Relaxed crystal structures

Ba3Y2O6 (I4/mmm), relaxed in r2SCAN0:
{"group": "I4/mmm", "cell": {"a": 4.354, "c": 21.419}, "sites": [["Ba", "2a", 0, 0, 0], ["Ba", "4e", 0, 0, 0.1829], ["Y", "4e", 0, 0, 0.3986], ["O", "4e", 0, 0, 0.3002], ["O", "8g", 0, 0.5, 0.0826]]}

Ba2LuBiO6 (R-3), relaxed in r2SCAN0:
{"group": "R-3", "cell": {"a": 5.998, "c": 14.64}, "sites": [["Ba", "6c", 0, 0, 0.2502], ["Lu", "3a", 0, 0, 0], ["Bi", "3b", 0, 0, 0.5], ["O", "18f", 0.0093, 0.474, 0.2479]]}

Ba2MgWO6 (Fm-3m), relaxed in r2SCAN0:
{"group": "Fm-3m", "cell": {"a": 8.07}, "sites": [["Ba", "8c", 0.25, 0.25, 0.25], ["Mg", "4a", 0, 0, 0], ["W", "4b", 0.5, 0.5, 0.5], ["O", "24e", 0.2628, 0, 0]]}

Ba2ZnTeO6 (Fm-3m), relaxed in r2SCAN0:
{"group": "Fm-3m", "cell": {"a": 8.096}, "sites": [["Ba", "8c", 0.25, 0.25, 0.25], ["Zn", "4a", 0, 0, 0], ["Te", "4b", 0.5, 0.5, 0.5], ["O", "24e", 0.2633, 0, 0]]}

Ba2ErSbO6 (Fm-3m), relaxed in r2SCAN0:
{"group": "Fm-3m", "cell": {"a": 8.343}, "sites": [["Ba", "8c", 0.25, 0.25, 0.25], ["Er", "4a", 0, 0, 0], ["Sb", "4b", 0.5, 0.5, 0.5], ["O", "24e", 0.2635, 0, 0]]}

Ba2LaTaO6 (C2/m), relaxed in r2SCAN0:
{"group": "C2/m", "cell": {"a": 10.492, "b": 6.071, "c": 6.141, "beta": 125.15}, "sites": [["Ba", "4i", 0.2479, 0, 0.7414], ["La", "2a", 0, 0, 0], ["Ta", "2d", 0, 0.5, 0.5], ["O", "4i", 0.274, 0, 0.2038], ["O", "8j", 0.0386, 0.2694, 0.3139]]}

Ba2YTaO6 (I4/m), relaxed in r2SCAN0:
{"group": "I4/m", "cell": {"a": 5.94, "c": 8.437}, "sites": [["Ba", "4d", 0, 0.5, 0.25], ["Y", "2a", 0, 0, 0], ["Ta", "2b", 0, 0, 0.5], ["O", "4e", 0, 0, 0.2647], ["O", "8h", 0.2421, 0.2877, 0]]}

Ba2PbO4 (I4/mmm), relaxed in r2SCAN0:
{"group": "I4/mmm", "cell": {"a": 4.285, "c": 13.21}, "sites": [["Ba", "4e", 0, 0, 0.3554], ["Pb", "2a", 0, 0, 0], ["O", "4c", 0, 0.5, 0], ["O", "4e", 0, 0, 0.1609]]}

Ba2ErNbO6 (Fm-3m), relaxed in r2SCAN0:
{"group": "Fm-3m", "cell": {"a": 8.375}, "sites": [["Ba", "8c", 0.25, 0.25, 0.25], ["Er", "4a", 0, 0, 0], ["Nb", "4b", 0.5, 0.5, 0.5], ["O", "24e", 0.2634, 0, 0]]}

BaPbO3 (Imma), relaxed in r2SCAN0:
{"group": "Imma", "cell": {"a": 5.987, "b": 8.445, "c": 6.038}, "sites": [["Ba", "4e", 0, 0.25, 0.497], ["Pb", "4a", 0, 0, 0], ["O", "4e", 0, 0.25, 0.9444], ["O", "8g", 0.25, 0.03, 0.25]]}
